Relaxed surfaces of TaAl3 (C2/m)

Miller indices refer to the conventional cell with roughly a = 4.8 Å, b = 3.0 Å, c = 18.4 Å, beta = 92.5°. A slab's termination, or an adsorbate's site, needn't be the most stable one. Unless it was free, the lattice is the bulk crystal's, which may come from another functional.

A (001) slab with H added as an adsorbate (Al42HTa14), relaxed in r2SCAN with the first 28 atoms held:
57
Lattice="5.6734 5.0431 0 -7.2504 2.5215 0 0 0 31.0594" pbc="T T F"
Al -3.27 1.47 6.25
Al -0.388 1.47 6.25
Al -4.757 3.991 6.25
Al -1.875 3.991 6.25
Al 1.007 3.991 6.25
Al 3.889 3.991 6.25
Al -0.479 6.513 6.25
Al -4.726 2.311 8.498
Al -1.844 2.311 8.498
Al 1.038 2.311 8.498
Al -3.33 4.832 8.498
Al -0.448 4.832 8.498
Al 2.434 4.832 8.498
Al 5.316 4.832 8.498
Al -6.191 3.146 10.737
Al -3.309 3.146 10.737
Al -0.427 3.146 10.737
Al 2.455 3.146 10.737
Al -1.914 5.667 10.737
Al 0.968 5.667 10.737
Al 3.85 5.667 10.737
Ta -3.266 1.473 13.031
Ta -0.384 1.473 13.031
Ta -4.752 3.994 13.031
Ta -1.87 3.994 13.031
Ta 1.012 3.994 13.031
Ta 3.894 3.994 13.031
Ta -0.474 6.516 13.031
Ta -6.872 2.745 15.528
Ta -3.989 2.747 15.523
Ta -1.108 2.745 15.526
Ta 1.776 2.75 15.523
Ta -2.592 5.264 15.524
Ta 0.288 5.264 15.527
Ta 3.167 5.268 15.524
Al -1.057 1.065 17.823
Al -5.437 3.593 17.821
Al -2.548 3.594 17.822
Al 0.331 3.584 17.829
Al 3.225 3.595 17.825
Al -1.153 6.126 17.824
Al 1.725 6.124 17.828
Al -2.524 1.903 20.049
Al -4.002 4.436 20.047
Al -1.11 4.426 20.048
Al -5.418 1.925 20.099
Al 0.363 1.882 20.098
Al 1.764 4.428 20.051
Al 4.662 4.439 20.104
Al -3.952 2.771 22.285
Al -1.107 2.754 22.287
Al 1.803 2.761 22.287
Al -2.559 5.242 22.284
Al 0.311 5.265 22.289
Al 3.176 5.277 22.289
Al -6.848 2.751 22.568
H -6.883 2.737 24.172

A (001) slab with H added as an adsorbate (Al42HTa14), relaxed in r2SCAN with the first 28 atoms held:
57
Lattice="5.6734 5.0431 0 -7.2504 2.5215 0 0 0 31.0594" pbc="T T F"
Al -3.27 1.47 6.25
Al -0.388 1.47 6.25
Al -4.757 3.991 6.25
Al -1.875 3.991 6.25
Al 1.007 3.991 6.25
Al 3.889 3.991 6.25
Al -0.479 6.513 6.25
Al -4.726 2.311 8.498
Al -1.844 2.311 8.498
Al 1.038 2.311 8.498
Al -3.33 4.832 8.498
Al -0.448 4.832 8.498
Al 2.434 4.832 8.498
Al 5.316 4.832 8.498
Al -6.191 3.146 10.737
Al -3.309 3.146 10.737
Al -0.427 3.146 10.737
Al 2.455 3.146 10.737
Al -1.914 5.667 10.737
Al 0.968 5.667 10.737
Al 3.85 5.667 10.737
Ta -3.266 1.473 13.031
Ta -0.384 1.473 13.031
Ta -4.752 3.994 13.031
Ta -1.87 3.994 13.031
Ta 1.012 3.994 13.031
Ta 3.894 3.994 13.031
Ta -0.474 6.516 13.031
Ta -6.873 2.741 15.53
Ta -3.995 2.745 15.53
Ta -1.112 2.746 15.524
Ta 1.771 2.741 15.529
Ta -2.597 5.264 15.524
Ta 0.283 5.266 15.523
Ta 3.168 5.266 15.527
Al -1.064 1.067 17.821
Al -5.438 3.587 17.836
Al -2.553 3.586 17.826
Al 0.328 3.596 17.824
Al 3.202 3.585 17.82
Al -1.166 6.11 17.823
Al 1.721 6.117 17.819
Al -2.492 1.892 20.043
Al 4.603 4.382 20.045
Al 1.728 4.451 20.043
Al -5.419 1.902 20.078
Al 0.365 1.894 20.081
Al -4.027 4.398 20.081
Al -1.139 4.418 20.066
Al -6.943 2.68 22.298
Al -3.896 2.684 22.3
Al -1.061 2.732 22.301
Al 1.78 2.839 22.302
Al -2.608 5.227 22.314
Al 0.285 5.287 22.301
Al 3.184 5.265 22.292
H -5.463 3.539 23.044

A (001) slab with OH added as an adsorbate (Al42HOTa14), relaxed in r2SCAN with the first 28 atoms held:
58
Lattice="5.6734 5.0431 0 -7.2504 2.5215 0 0 0 31.0594" pbc="T T F"
Al -3.27 1.47 6.25
Al -0.388 1.47 6.25
Al -4.757 3.991 6.25
Al -1.875 3.991 6.25
Al 1.007 3.991 6.25
Al 3.889 3.991 6.25
Al -0.479 6.513 6.25
Al -4.726 2.311 8.498
Al -1.844 2.311 8.498
Al 1.038 2.311 8.498
Al -3.33 4.832 8.498
Al -0.448 4.832 8.498
Al 2.434 4.832 8.498
Al 5.316 4.832 8.498
Al -6.191 3.146 10.737
Al -3.309 3.146 10.737
Al -0.427 3.146 10.737
Al 2.455 3.146 10.737
Al -1.914 5.667 10.737
Al 0.968 5.667 10.737
Al 3.85 5.667 10.737
Ta -3.266 1.473 13.031
Ta -0.384 1.473 13.031
Ta -4.752 3.994 13.031
Ta -1.87 3.994 13.031
Ta 1.012 3.994 13.031
Ta 3.894 3.994 13.031
Ta -0.474 6.516 13.031
Ta -6.873 2.744 15.526
Ta -3.994 2.747 15.528
Ta -1.112 2.746 15.526
Ta 1.77 2.743 15.525
Ta -2.596 5.265 15.526
Ta 0.286 5.267 15.526
Ta 3.167 5.267 15.526
Al -1.053 1.068 17.814
Al -5.436 3.594 17.827
Al -2.554 3.592 17.821
Al 0.328 3.589 17.818
Al 3.197 3.581 17.813
Al -1.155 6.114 17.82
Al 1.716 6.128 17.814
Al -2.483 1.894 20.026
Al -1.135 4.427 20.043
Al 4.599 4.391 20.021
Al 1.734 4.472 20.024
Al -5.418 1.922 20.082
Al 0.375 1.904 20.083
Al -4.024 4.409 20.084
Al -6.989 2.689 22.269
Al -3.878 2.67 22.278
Al -1.093 2.766 22.273
Al 1.803 2.875 22.275
Al -2.575 5.262 22.277
Al 0.293 5.268 22.273
Al 3.182 5.272 22.287
O -5.465 3.57 23.249
H -5.475 3.568 24.22

A (001) slab with OH added as an adsorbate (Al42HOTa14), relaxed in r2SCAN with the first 28 atoms held:
58
Lattice="5.6734 5.0431 0 -7.2504 2.5215 0 0 0 31.0594" pbc="T T F"
Al -3.27 1.47 6.25
Al -0.388 1.47 6.25
Al -4.757 3.991 6.25
Al -1.875 3.991 6.25
Al 1.007 3.991 6.25
Al 3.889 3.991 6.25
Al -0.479 6.513 6.25
Al -4.726 2.311 8.498
Al -1.844 2.311 8.498
Al 1.038 2.311 8.498
Al -3.33 4.832 8.498
Al -0.448 4.832 8.498
Al 2.434 4.832 8.498
Al 5.316 4.832 8.498
Al -6.191 3.146 10.737
Al -3.309 3.146 10.737
Al -0.427 3.146 10.737
Al 2.455 3.146 10.737
Al -1.914 5.667 10.737
Al 0.968 5.667 10.737
Al 3.85 5.667 10.737
Ta -3.266 1.473 13.031
Ta -0.384 1.473 13.031
Ta -4.752 3.994 13.031
Ta -1.87 3.994 13.031
Ta 1.012 3.994 13.031
Ta 3.894 3.994 13.031
Ta -0.474 6.516 13.031
Ta -6.871 2.742 15.525
Ta -3.994 2.743 15.527
Ta -1.115 2.744 15.524
Ta 1.768 2.743 15.527
Ta -2.598 5.262 15.529
Ta 0.281 5.265 15.526
Ta 3.167 5.266 15.524
Al -1.048 1.062 17.81
Al -5.442 3.593 17.829
Al -2.561 3.592 17.821
Al 0.326 3.584 17.823
Al 3.199 3.583 17.822
Al -1.162 6.12 17.821
Al 1.717 6.117 17.813
Al -2.498 1.891 19.986
Al 4.585 4.404 20.041
Al -1.167 4.464 20.036
Al -5.449 1.946 20.09
Al 0.348 1.923 20.102
Al -4.066 4.419 20.095
Al 1.721 4.467 20.051
Al -3.782 2.592 22.206
Al -1.121 2.827 22.208
Al 3.212 5.223 22.278
Al -2.63 5.253 22.301
Al 0.27 5.305 22.306
Al -6.958 2.716 22.351
Al 1.76 2.842 22.363
O 1.218 1.402 23.503
H -5.373 3.559 24.118

A (001) slab with OH added as an adsorbate (Al42HOTa14), relaxed in r2SCAN with the first 28 atoms held:
58
Lattice="5.6734 5.0431 0 -7.2504 2.5215 0 0 0 31.0594" pbc="T T F"
Al -3.27 1.47 6.25
Al -0.388 1.47 6.25
Al -4.757 3.991 6.25
Al -1.875 3.991 6.25
Al 1.007 3.991 6.25
Al 3.889 3.991 6.25
Al -0.479 6.513 6.25
Al -4.726 2.311 8.498
Al -1.844 2.311 8.498
Al 1.038 2.311 8.498
Al -3.33 4.832 8.498
Al -0.448 4.832 8.498
Al 2.434 4.832 8.498
Al 5.316 4.832 8.498
Al -6.191 3.146 10.737
Al -3.309 3.146 10.737
Al -0.427 3.146 10.737
Al 2.455 3.146 10.737
Al -1.914 5.667 10.737
Al 0.968 5.667 10.737
Al 3.85 5.667 10.737
Ta -3.266 1.473 13.031
Ta -0.384 1.473 13.031
Ta -4.752 3.994 13.031
Ta -1.87 3.994 13.031
Ta 1.012 3.994 13.031
Ta 3.894 3.994 13.031
Ta -0.474 6.516 13.031
Ta -6.874 2.743 15.527
Ta -3.992 2.744 15.525
Ta -1.11 2.743 15.526
Ta 1.774 2.747 15.525
Ta -2.594 5.264 15.524
Ta 0.286 5.263 15.529
Ta 3.166 5.267 15.525
Al -1.061 1.066 17.824
Al -5.438 3.593 17.824
Al -2.551 3.592 17.82
Al 0.331 3.58 17.83
Al 3.224 3.598 17.826
Al -1.156 6.12 17.826
Al 1.717 6.121 17.83
Al -2.533 1.902 20.046
Al -4.002 4.443 20.043
Al -1.114 4.418 20.045
Al 1.761 4.426 20.048
Al -5.436 1.933 20.101
Al 0.36 1.868 20.105
Al 4.671 4.446 20.106
Al -1.114 2.744 22.286
Al -3.97 2.778 22.276
Al 1.8 2.764 22.285
Al -2.559 5.249 22.28
Al 0.303 5.267 22.284
Al 3.173 5.276 22.283
Al -6.864 2.761 22.651
O 0.229 0.305 24.381
H -6.347 2.484 24.968
